Relaxed crystal structures

Na2TeO4 (Pbcn), relaxed in r2SCAN:
{"group": "Pbcn", "cell": {"a": 5.736, "b": 12.151, "c": 5.214}, "sites": [["Na", "4c", 0, 0.1415, 0.25], ["Na", "4c", 0, 0.7247, 0.25], ["Te", "4c", 0, 0.4282, 0.25], ["O", "8d", 0.1791, 0.4494, 0.5716], ["O", "8d", 0.2024, 0.3256, 0.1119]]}

Zn2TiO4 (I-42d), relaxed in r2SCAN:
{"group": "I-42d", "cell": {"a": 7.127, "c": 6.902}, "sites": [["Zn", "8d", 0.3682, 0.25, 0.125], ["Ti", "4a", 0, 0, 0], ["O", "16e", 0.0245, 0.7119, 0.3962]]}

PbAs2O4 (P21/c), relaxed in r2SCAN:
{"group": "P2_1/c", "cell": {"a": 7.128, "b": 11.976, "c": 6.241, "beta": 113.54}, "sites": [["Pb", "4e", 0.0145, 0.1545, 0.0875], ["As", "4e", 0.293, 0.0843, 0.7062], ["As", "4e", 0.3765, 0.6419, 0.998], ["O", "4e", 0.1834, 0.7274, 0.8104], ["O", "4e", 0.1887, 0.1962, 0.5181], ["O", "4e", 0.2106, 0.5241, 0.9833], ["O", "4e", 0.4445, 0.5907, 0.762]]}
